Relaxed crystal structures

TbGaO3 (Pnma), relaxed in r2SCAN:
{"group": "Pnma", "cell": {"a": 5.538, "b": 7.561, "c": 5.269}, "sites": [["Tb", "4c", 0.0658, 0.25, 0.4823], ["Ga", "4a", 0, 0, 0], ["O", "4c", 0.4681, 0.25, 0.6024], ["O", "8d", 0.1982, 0.5529, 0.6971]]}
